Relaxed structures from a DFT study of Sb on Mo's site at the 1/2⟨111⟩ screw dislocation in Mo (Im-3m)

They can include metastable forms and reference structures, such as a clean host or a free molecule. Learned potentials proposed many of the starting structures, and made any amorphous part.

The defect in the dipole's cell (Mo692Sb), relaxed in PBEsol with the first 510 atoms held:
693
Lattice="26.8772 -24.396 1.3538 26.8772 24.396 -1.3538 0 0 8.1315" pbc="T T T"
Mo 27.551 21.079 -1.038
Mo 37.763 12.198 -0.619
Mo 14.741 12.197 -0.55
Mo 18.612 9.994 -0.378
Mo 18.611 14.401 -0.379
Mo 33.944 14.419 -0.445
Mo 18.619 5.584 -0.28
Mo 22.465 7.778 -0.258
Mo 30.125 7.75 -0.296
Mo 26.304 9.98 -0.275
Mo 22.466 12.197 -0.3
Mo 30.128 12.197 -0.337
Mo 26.304 14.414 -0.275
Mo 22.464 16.616 -0.258
Mo 30.125 16.645 -0.294
Mo 26.291 5.543 -0.197
Mo 26.291 18.851 -0.195
Mo 30.104 21.093 -0.162
Mo 18.591 1.157 -0.052
Mo 9.552 3.385 -0.087
Mo 22.445 3.35 -0.132
Mo 26.25 1.105 -0.048
Mo 26.25 23.29 -0.046
Mo 9.573 7.785 0.066
Mo 18.54 -3.298 0.217
Mo 14.756 -1.093 0.219
Mo 13.46 5.582 0.335
Mo 13.452 9.99 0.295
Mo 36.489 14.414 0.348
Mo 4.481 -1.073 0.375
Mo 50.574 -1.123 0.409
Mo 14.707 -5.544 0.492
Mo 8.275 1.167 0.533
Mo 17.328 7.789 0.514
Mo 17.321 12.197 0.467
Mo 32.672 12.197 0.495
Mo 32.671 16.646 0.538
Mo 37.745 -9.991 0.606
Mo 4.43 3.369 0.609
Mo 21.183 9.991 0.593
Mo 28.854 9.975 0.601
Mo 25.027 12.197 0.622
Mo 21.183 14.403 0.593
Mo 28.854 14.42 0.602
Mo 10.887 -7.77 0.749
Mo 13.476 1.164 0.683
Mo 17.332 3.379 0.684
Mo 28.844 5.531 0.683
Mo 21.181 5.573 0.682
Mo 25.023 7.767 0.661
Mo 25.022 16.627 0.661
Mo 21.18 18.821 0.681
Mo 28.843 18.864 0.685
Mo 10.882 -3.336 0.824
Mo 24.998 3.333 0.777
Mo 8.274 5.585 0.841
Mo 24.997 21.062 0.779
Mo 24.946 -1.106 0.948
Mo 21.143 1.14 0.86
Mo 7.066 -5.528 0.996
Mo 28.752 -3.35 1.032
Mo 17.288 -1.068 1.019
Mo 24.905 -18.852 1.096
Mo 24.905 -5.544 1.097
Mo 21.092 -3.304 1.065
Mo 12.16 3.405 1.129
Mo 12.16 7.783 1.13
Mo 32.578 -18.811 1.182
Mo 21.071 -16.646 1.194
Mo 28.732 -16.617 1.158
Mo 24.893 -14.415 1.175
Mo 21.069 -12.198 1.237
Mo 28.731 -12.198 1.2
Mo 24.893 -9.98 1.175
Mo 21.071 -7.75 1.196
Mo 28.732 -7.779 1.159
Mo 49.321 -3.351 1.222
Mo 7.031 -1.067 1.238
Mo 32.585 -14.402 1.279
Mo 17.252 -9.977 1.346
Mo 32.585 -9.994 1.279
Mo 17.254 -5.528 1.26
Mo 16.033 9.992 1.327
Mo 35.216 12.198 1.302
Mo 16.033 14.403 1.326
Mo 35.217 16.638 1.335
Mo 36.455 -12.198 1.45
Mo 13.438 -3.337 1.432
Mo 3.176 1.141 1.397
Mo 16.046 5.584 1.418
Mo 31.4 9.973 1.448
Mo 31.4 14.422 1.449
Mo 13.434 -12.198 1.52
Mo 13.433 -7.771 1.506
Mo 19.9 7.787 1.502
Mo 23.747 9.985 1.53
Mo 19.897 12.197 1.456
Mo 27.58 12.197 1.513
Mo 23.747 14.409 1.53
Mo 19.899 16.607 1.502
Mo 31.394 18.871 1.538
Mo 40.328 -9.991 1.648
Mo 10.846 1.166 1.581
Mo 6.988 3.379 1.576
Mo 19.891 3.368 1.649
Mo 23.737 5.558 1.61
Mo 27.576 7.757 1.552
Mo 27.576 16.637 1.553
Mo 23.736 18.836 1.611
Mo 16.045 1.166 1.726
Mo 27.551 3.316 1.671
Mo 27.551 21.079 1.672
Mo 27.5 -23.273 1.845
Mo 9.613 -5.544 1.763
Mo 27.5 -1.123 1.845
Mo 23.697 1.122 1.766
Mo 23.645 -21.079 1.938
Mo 23.645 -3.317 1.94
Mo 19.838 -1.074 1.882
Mo 10.861 5.582 1.923
Mo 27.46 -18.837 2
Mo 27.46 -5.559 2.001
Mo 5.78 -3.297 2.04
Mo 9.564 -1.092 2.039
Mo 23.621 -16.638 2.058
Mo 31.297 -16.608 2.109
Mo 27.449 -14.409 2.081
Mo 23.616 -12.198 2.098
Mo 27.449 -9.986 2.081
Mo 23.62 -7.758 2.059
Mo 31.297 -7.788 2.109
Mo 19.802 -5.525 2.075
Mo 15.989 -3.308 2.129
Mo 37.763 12.198 2.091
Mo 19.796 -14.423 2.162
Mo 31.3 -12.198 2.155
Mo 19.796 -9.974 2.163
Mo 1.927 -1.089 2.201
Mo 14.747 7.785 2.193
Mo 14.741 12.197 2.161
Mo 35.164 -14.403 2.285
Mo 15.981 -12.198 2.309
Mo 35.163 -9.993 2.284
Mo 15.98 -7.759 2.277
Mo 51.823 1.105 2.303
Mo 5.729 1.157 2.31
Mo 14.768 3.384 2.347
Mo 18.612 9.994 2.332
Mo 18.611 14.401 2.332
Mo 33.944 14.419 2.266
Mo 18.619 5.584 2.431
Mo 30.125 7.75 2.415
Mo 26.304 9.98 2.436
Mo 22.466 12.197 2.411
Mo 30.128 12.197 2.373
Mo 26.304 14.414 2.436
Mo 30.125 16.645 2.417
Mo 39.037 -12.198 2.483
Mo 12.16 -9.986 2.483
Mo 12.16 -5.555 2.483
Mo 12.159 -1.109 2.486
Mo 26.291 5.543 2.514
Mo 22.465 7.778 2.452
Mo 22.464 16.616 2.452
Mo 26.291 18.851 2.515
Mo 30.104 21.093 2.549
Mo 9.552 3.385 2.624
Mo 22.445 3.35 2.579
Mo 26.25 1.105 2.663
Mo 18.591 1.157 2.659
Mo 26.25 23.29 2.665
Mo 26.199 -21.062 2.832
Mo 8.331 -3.307 2.838
Mo 26.198 -3.333 2.834
Mo 22.392 -1.089 2.766
Mo 9.573 7.785 2.777
Mo 22.353 -18.865 2.926
Mo 30.016 -18.822 2.929
Mo 26.174 -16.628 2.949
Mo 26.174 -7.768 2.95
Mo 30.016 -5.574 2.929
Mo 22.352 -5.531 2.928
Mo 18.54 -3.298 2.928
Mo 14.756 -1.093 2.93
Mo 22.342 -14.42 3.009
Mo 30.013 -14.404 3.018
Mo 26.17 -12.198 2.989
Mo 22.342 -9.975 3.01
Mo 30.013 -9.992 3.018
Mo 13.46 5.582 3.046
Mo 13.452 9.99 3.005
Mo 33.869 -16.606 3.099
Mo 18.525 -12.198 3.116
Mo 33.875 -12.198 3.144
Mo 18.525 -7.75 3.074
Mo 4.481 -1.073 3.086
Mo 50.574 -1.123 3.12
Mo 36.489 14.414 3.059
Mo 14.707 -5.544 3.203
Mo 8.275 1.167 3.243
Mo 17.328 7.789 3.224
Mo 17.321 12.197 3.178
Mo 32.672 12.197 3.205
Mo 32.671 16.646 3.249
Mo 37.745 -14.406 3.317
Mo 14.708 -9.982 3.263
Mo 37.745 -9.991 3.316
Mo 4.43 3.369 3.32
Mo 21.183 9.991 3.303
Mo 28.854 9.975 3.312
Mo 25.027 12.197 3.332
Mo 21.183 14.403 3.303
Mo 28.854 14.42 3.313
Mo 13.476 1.164 3.394
Mo 17.332 3.379 3.394
Mo 28.844 5.531 3.393
Mo 21.181 5.573 3.393
Mo 25.023 7.767 3.371
Mo 25.022 16.627 3.372
Mo 21.18 18.821 3.392
Mo 28.844 18.864 3.396
Mo 10.887 -7.77 3.459
Mo 10.882 -3.336 3.535
Mo 24.998 3.333 3.488
Mo 24.997 21.062 3.489
Mo 21.143 1.14 3.571
Mo 8.274 5.585 3.552
Mo 28.753 -21.045 3.743
Mo 7.066 -5.528 3.707
Mo 28.752 -3.35 3.743
Mo 17.288 -1.068 3.73
Mo 24.946 -1.106 3.658
Mo 24.905 -18.852 3.806
Mo 24.905 -5.544 3.808
Mo 21.092 -3.304 3.775
Mo 12.16 3.405 3.839
Mo 12.16 7.783 3.84
Mo 32.578 -18.811 3.893
Mo 21.071 -16.646 3.905
Mo 28.732 -16.617 3.869
Mo 24.893 -14.415 3.885
Mo 21.069 -12.198 3.948
Mo 28.731 -12.198 3.911
Mo 24.893 -9.98 3.886
Mo 21.071 -7.75 3.906
Mo 28.732 -7.779 3.869
Mo 49.321 -3.351 3.932
Mo 7.031 -1.067 3.949
Mo 32.585 -14.402 3.989
Mo 32.585 -9.994 3.989
Mo 17.254 -5.528 3.97
Mo 16.033 9.992 4.037
Mo 35.216 12.198 4.013
Mo 16.033 14.403 4.036
Mo 35.217 16.638 4.045
Mo 17.253 -9.977 4.056
Mo 13.438 -3.337 4.143
Mo 3.176 1.141 4.108
Mo 16.046 5.584 4.129
Mo 13.434 -12.198 4.23
Mo 36.455 -12.198 4.161
Mo 13.433 -7.771 4.217
Mo 19.9 7.787 4.213
Mo 23.747 9.985 4.24
Mo 31.4 9.973 4.158
Mo 19.897 12.197 4.166
Mo 27.58 12.197 4.223
Mo 23.747 14.409 4.24
Mo 31.4 14.422 4.159
Mo 19.899 16.607 4.212
Mo 31.394 18.871 4.248
Mo 10.846 1.166 4.292
Mo 6.988 3.379 4.286
Mo 23.737 5.558 4.321
Mo 27.576 7.757 4.262
Mo 27.576 16.637 4.264
Mo 23.736 18.836 4.321
Mo 40.328 -9.991 4.359
Mo 16.045 1.166 4.437
Mo 27.551 3.316 4.381
Mo 19.891 3.368 4.359
Mo 27.551 21.079 4.383
Mo 9.613 -5.544 4.473
Mo 23.697 1.122 4.476
Mo 27.5 -23.273 4.556
Mo 23.645 -21.079 4.649
Mo 19.838 -1.074 4.593
Mo 27.5 -1.123 4.556
Mo 10.861 5.582 4.634
Mo 27.46 -18.837 4.71
Mo 27.46 -5.559 4.711
Mo 23.645 -3.317 4.651
Mo 9.564 -1.092 4.749
Mo 23.621 -16.638 4.768
Mo 31.297 -16.608 4.82
Mo 27.449 -14.409 4.792
Mo 23.616 -12.198 4.809
Mo 27.449 -9.986 4.792
Mo 23.62 -7.758 4.77
Mo 31.297 -7.788 4.819
Mo 19.802 -5.525 4.785
Mo 5.78 -3.298 4.751
Mo 15.989 -3.308 4.839
Mo 37.763 12.198 4.802
Mo 19.796 -14.423 4.873
Mo 31.3 -12.198 4.865
Mo 19.796 -9.974 4.874
Mo 1.927 -1.089 4.911
Mo 14.747 7.785 4.903
Mo 14.741 12.197 4.871
Mo 35.164 -14.403 4.996
Mo 15.981 -12.198 5.019
Mo 35.163 -9.993 4.995
Mo 15.98 -7.759 4.987
Mo 51.823 1.105 5.013
Mo 5.729 1.157 5.021
Mo 18.612 9.994 5.043
Mo 18.611 14.401 5.042
Mo 33.944 14.419 4.976
Mo 14.768 3.384 5.058
Mo 18.619 5.584 5.141
Mo 30.125 7.75 5.125
Mo 26.304 9.98 5.146
Mo 22.466 12.197 5.121
Mo 30.128 12.197 5.084
Mo 26.304 14.414 5.146
Mo 30.125 16.645 5.127
Mo 39.037 -12.198 5.193
Mo 12.16 -9.986 5.193
Mo 12.16 -5.555 5.193
Mo 12.159 -1.109 5.196
Mo 26.291 5.543 5.224
Mo 22.465 7.778 5.163
Mo 22.464 16.616 5.163
Mo 26.291 18.851 5.226
Mo 9.552 3.385 5.334
Mo 22.445 3.35 5.289
Mo 30.104 21.093 5.259
Mo 26.25 1.105 5.373
Mo 18.591 1.157 5.369
Mo 26.25 23.29 5.375
Mo 26.199 -21.062 5.543
Mo 8.331 -3.307 5.549
Mo 26.198 -3.333 5.544
Mo 22.392 -1.089 5.476
Mo 9.573 7.785 5.487
Mo 22.353 -18.865 5.636
Mo 30.016 -18.822 5.64
Mo 30.016 -5.574 5.639
Mo 22.352 -5.531 5.639
Mo 18.54 -3.298 5.638
Mo 14.756 -1.093 5.64
Mo 26.174 -16.628 5.66
Mo 22.342 -14.42 5.719
Mo 30.013 -14.404 5.729
Mo 26.17 -12.198 5.7
Mo 22.342 -9.975 5.72
Mo 30.013 -9.992 5.729
Mo 26.174 -7.768 5.661
Mo 13.452 9.99 5.716
Mo 33.869 -16.606 5.809
Mo 18.525 -12.198 5.827
Mo 18.525 -7.75 5.785
Mo 4.481 -1.073 5.796
Mo 50.574 -1.123 5.83
Mo 13.46 5.582 5.756
Mo 36.489 14.414 5.769
Mo 33.875 -12.198 5.854
Mo 14.707 -5.544 5.913
Mo 17.328 7.789 5.935
Mo 17.321 12.197 5.888
Mo 32.672 12.197 5.916
Mo 37.745 -14.406 6.027
Mo 14.708 -9.982 5.973
Mo 37.745 -9.991 6.027
Mo 8.275 1.167 5.954
Mo 4.43 3.369 6.03
Mo 21.183 9.991 6.014
Mo 28.854 9.975 6.022
Mo 25.027 12.197 6.043
Mo 21.183 14.403 6.014
Mo 28.854 14.42 6.024
Mo 32.671 16.646 5.96
Mo 13.476 1.164 6.105
Mo 17.332 3.379 6.105
Mo 28.844 5.531 6.104
Mo 21.181 5.573 6.103
Mo 25.023 7.767 6.082
Mo 25.022 16.627 6.083
Mo 21.18 18.821 6.103
Mo 28.844 18.864 6.107
Mo 10.887 -7.77 6.17
Mo 10.882 -3.336 6.245
Mo 24.998 3.333 6.198
Mo 24.997 21.062 6.2
Mo 21.143 1.14 6.281
Mo 8.274 5.585 6.262
Mo 7.066 -5.528 6.417
Mo 17.288 -1.068 6.44
Mo 24.946 -1.106 6.369
Mo 28.753 -21.045 6.454
Mo 24.905 -18.852 6.517
Mo 24.905 -5.544 6.518
Mo 28.752 -3.35 6.453
Mo 21.092 -3.304 6.486
Mo 32.578 -18.811 6.603
Mo 21.071 -16.646 6.615
Mo 28.732 -16.617 6.579
Mo 24.893 -14.415 6.596
Mo 28.731 -12.198 6.621
Mo 24.893 -9.98 6.596
Mo 21.071 -7.75 6.617
Mo 28.732 -7.779 6.58
Mo 49.321 -3.351 6.643
Mo 12.16 3.405 6.55
Mo 12.16 7.783 6.551
Mo 32.585 -14.402 6.7
Mo 21.069 -12.198 6.658
Mo 32.585 -9.994 6.7
Mo 17.254 -5.528 6.681
Mo 7.031 -1.067 6.659
Mo 16.033 9.992 6.748
Mo 35.216 12.198 6.724
Mo 16.033 14.403 6.747
Mo 17.253 -9.977 6.767
Mo 3.176 1.141 6.819
Mo 16.046 5.584 6.839
Mo 35.217 16.638 6.756
Mo 13.434 -12.198 6.941
Mo 36.455 -12.198 6.871
Mo 13.433 -7.771 6.927
Mo 13.438 -3.337 6.854
Mo 19.9 7.787 6.924
Mo 31.4 9.973 6.869
Mo 19.897 12.197 6.877
Mo 27.58 12.197 6.934
Mo 31.4 14.422 6.87
Mo 19.899 16.607 6.923
Mo 10.846 1.166 7.003
Mo 6.988 3.379 6.997
Mo 23.737 5.558 7.032
Mo 27.576 7.757 6.973
Mo 23.747 9.985 6.951
Mo 23.747 14.409 6.951
Mo 27.576 16.637 6.974
Mo 23.736 18.836 7.032
Mo 31.394 18.871 6.959
Mo 40.328 -9.991 7.069
Mo 16.045 1.166 7.148
Mo 27.551 3.316 7.092
Mo 19.891 3.368 7.07
Mo 9.613 -5.544 7.184
Mo 23.697 1.122 7.187
Mo 27.5 -23.273 7.266
Mo 19.838 -1.074 7.304
Mo 27.5 -1.123 7.266
Mo 10.861 5.582 7.345
Mo 23.645 -21.079 7.359
Mo 27.46 -18.837 7.421
Mo 27.46 -5.559 7.421
Mo 23.645 -3.317 7.361
Mo 23.621 -16.638 7.479
Mo 31.297 -16.608 7.53
Mo 27.449 -14.409 7.502
Mo 23.616 -12.198 7.519
Mo 27.449 -9.986 7.502
Mo 23.62 -7.758 7.48
Mo 31.297 -7.788 7.529
Mo 19.802 -5.525 7.496
Mo 5.78 -3.297 7.462
Mo 15.989 -3.308 7.55
Mo 9.564 -1.092 7.46
Mo 19.796 -14.423 7.583
Mo 31.3 -12.198 7.575
Mo 19.796 -9.974 7.584
Mo 1.927 -1.089 7.622
Mo 14.747 7.785 7.614
Mo 35.164 -14.403 7.705
Mo 15.981 -12.198 7.729
Mo 35.163 -9.993 7.705
Mo 15.98 -7.759 7.698
Mo 51.823 1.105 7.724
Mo 5.729 1.157 7.732
Mo 14.768 3.384 7.769
Mo 39.037 -12.198 7.903
Mo 12.16 -9.986 7.904
Mo 12.16 -5.555 7.904
Mo 12.159 -1.109 7.907
Mo 22.392 -1.089 8.187
Mo 26.199 -21.062 8.253
Mo 22.353 -18.865 8.346
Mo 30.016 -5.574 8.349
Mo 22.352 -5.531 8.349
Mo 8.33 -3.307 8.26
Mo 26.198 -3.333 8.254
Mo 30.016 -18.822 8.35
Mo 26.174 -16.628 8.37
Mo 22.342 -14.42 8.429
Mo 30.013 -14.404 8.439
Mo 26.17 -12.198 8.41
Mo 22.342 -9.975 8.43
Mo 30.013 -9.992 8.439
Mo 26.174 -7.768 8.371
Mo 33.869 -16.606 8.519
Mo 18.525 -12.198 8.537
Mo 18.525 -7.75 8.495
Mo 33.875 -12.198 8.564
Mo 37.745 -14.406 8.737
Mo 14.708 -9.982 8.684
Mo 28.753 -21.045 9.164
Mo 33.945 9.976 -0.442
Mo 30.099 3.305 -0.159
Mo 44.137 5.53 -0.107
Mo 40.364 3.337 0.031
Mo 40.31 7.767 0.149
Mo 33.86 -3.382 0.223
Mo 37.707 -1.157 0.209
Mo 46.77 -3.372 0.287
Mo 42.942 -1.175 0.345
Mo 36.489 5.54 0.418
Mo 36.49 9.98 0.35
Mo 46.725 1.072 0.517
Mo 32.672 7.751 0.54
Mo 37.737 -5.58 0.567
Mo 36.362 1.1 0.737
Mo 32.642 3.298 0.695
Mo 42.902 3.315 0.742
Mo 46.683 5.526 0.713
Mo 41.622 -7.785 0.833
Mo 28.798 1.088 0.849
Mo 42.855 7.755 0.915
Mo 41.648 -3.378 0.991
Mo 32.596 -1.161 0.963
Mo 45.495 -5.587 1.07
Sb 39.036 1.115 1.126
Mo 39.036 5.556 1.128
Mo 39.037 9.985 1.128
Mo 32.578 -5.586 1.182
Mo 17.253 -14.418 1.343
Mo 36.425 -3.378 1.26
Mo 45.477 -1.161 1.29
Mo 35.219 7.755 1.341
Mo 36.452 -7.785 1.42
Mo 49.276 1.088 1.405
Mo 41.711 1.1 1.515
Mo 35.173 3.316 1.511
Mo 31.391 5.526 1.541
Mo 45.432 3.298 1.559
Mo 40.336 -5.581 1.686
Mo 31.349 1.073 1.737
Mo 41.584 5.54 1.838
Mo 44.203 -7.79 1.865
Mo 35.131 -1.175 1.908
Mo 41.584 9.98 1.907
Mo 31.303 -3.371 1.967
Mo 44.214 -3.382 2.03
Mo 40.365 -1.156 2.044
Mo 37.764 7.767 2.107
Mo 35.152 -5.583 2.198
Mo 48.026 -1.144 2.209
Mo 37.71 3.337 2.223
Mo 33.944 9.978 2.267
Mo 44.188 1.067 2.352
Mo 47.975 3.304 2.414
Mo 33.937 5.53 2.363
Mo 39.036 -7.782 2.482
Mo 39.041 -3.402 2.487
Mo 33.876 1.062 2.615
Mo 30.099 3.304 2.552
Mo 44.134 5.528 2.604
Mo 42.922 -5.586 2.766
Mo 30.049 -1.142 2.755
Mo 40.314 3.325 2.768
Mo 33.862 -3.383 2.931
Mo 40.309 7.766 2.859
Mo 46.769 -3.371 2.998
Mo 37.697 -1.174 2.95
Mo 18.525 -16.645 3.069
Mo 33.87 -7.79 3.098
Mo 42.927 -1.171 3.058
Mo 36.482 5.546 3.132
Mo 36.49 9.982 3.061
Mo 46.73 1.072 3.23
Mo 37.737 -5.577 3.273
Mo 32.672 7.751 3.251
Mo 32.645 3.299 3.408
Mo 46.682 5.525 3.424
Mo 41.623 -7.785 3.543
Mo 36.386 1.072 3.466
Mo 42.879 3.309 3.46
Mo 28.8 1.088 3.559
Mo 42.855 7.756 3.627
Mo 41.647 -3.384 3.691
Mo 32.594 -1.16 3.675
Mo 45.495 -5.587 3.781
Mo 39.032 5.552 3.84
Mo 39.037 9.984 3.84
Mo 32.578 -5.586 3.893
Mo 38.979 1.111 3.921
Mo 36.432 -3.374 3.974
Mo 45.477 -1.159 3.997
Mo 17.252 -14.42 4.053
Mo 36.451 -7.785 4.13
Mo 49.273 1.088 4.115
Mo 35.216 7.762 4.053
Mo 41.642 1.083 4.239
Mo 35.191 3.306 4.22
Mo 45.423 3.294 4.267
Mo 31.391 5.526 4.253
Mo 40.337 -5.581 4.398
Mo 31.347 1.072 4.451
Mo 41.581 5.534 4.539
Mo 44.203 -7.791 4.576
Mo 35.131 -1.179 4.624
Mo 41.583 9.982 4.615
Mo 31.306 -3.369 4.677
Mo 44.209 -3.383 4.74
Mo 40.361 -1.171 4.725
Mo 37.763 7.766 4.816
Mo 35.151 -5.587 4.906
Mo 48.027 -1.145 4.921
Mo 37.743 3.34 4.912
Mo 33.946 9.976 4.978
Mo 44.177 1.063 5.061
Mo 47.975 3.305 5.125
Mo 33.942 5.529 5.073
Mo 39.037 -7.782 5.192
Mo 39.037 -3.405 5.192
Mo 33.897 1.063 5.324
Mo 30.099 3.306 5.261
Mo 44.132 5.529 5.314
Mo 42.922 -5.587 5.478
Mo 30.047 -1.144 5.465
Mo 40.332 3.339 5.472
Mo 33.864 -3.383 5.644
Mo 40.31 7.765 5.572
Mo 46.768 -3.37 5.708
Mo 37.712 -1.169 5.658
Mo 18.526 -16.645 5.778
Mo 33.87 -7.79 5.808
Mo 42.943 -1.18 5.76
Mo 36.492 5.534 5.849
Mo 36.491 9.982 5.773
Mo 46.727 1.071 5.935
Mo 37.736 -5.581 5.987
Mo 32.67 7.751 5.963
Mo 36.432 1.084 6.146
Mo 32.651 3.295 6.119
Mo 46.683 5.526 6.134
Mo 42.883 3.306 6.165
Mo 41.623 -7.785 6.254
Mo 28.801 1.088 6.271
Mo 42.857 7.761 6.335
Mo 41.641 -3.374 6.409
Mo 32.597 -1.159 6.388
Mo 45.495 -5.587 6.491
Mo 39.097 1.112 6.462
Mo 39.041 5.553 6.547
Mo 39.038 9.984 6.549
Mo 32.578 -5.586 6.603
Mo 36.426 -3.383 6.691
Mo 45.48 -1.16 6.709
Mo 17.251 -14.421 6.764
Mo 36.451 -7.785 6.841
Mo 49.274 1.088 6.827
Mo 35.219 7.756 6.76
Mo 41.688 1.071 6.917
Mo 35.195 3.309 6.925
Mo 45.429 3.298 6.977
Mo 31.392 5.526 6.962
Mo 40.336 -5.577 7.11
Mo 31.344 1.072 7.156
Mo 44.203 -7.791 7.286
Mo 35.146 -1.171 7.326
Mo 41.592 5.546 7.255
Mo 41.585 9.981 7.328
Mo 31.304 -3.371 7.386
Mo 40.376 -1.175 7.432
Mo 44.212 -3.383 7.453
Mo 37.764 7.766 7.529
Mo 35.151 -5.585 7.617
Mo 48.025 -1.143 7.63
Mo 37.76 3.325 7.617
Mo 44.198 1.062 7.77
Mo 47.975 3.304 7.834
Mo 33.94 5.529 7.783
Mo 39.037 -7.782 7.902
Mo 39.033 -3.402 7.897
Mo 33.885 1.067 8.032
Mo 42.922 -5.584 8.186
Mo 30.048 -1.143 8.177
Mo 18.525 -16.646 8.489
Mo 33.87 -7.79 8.519
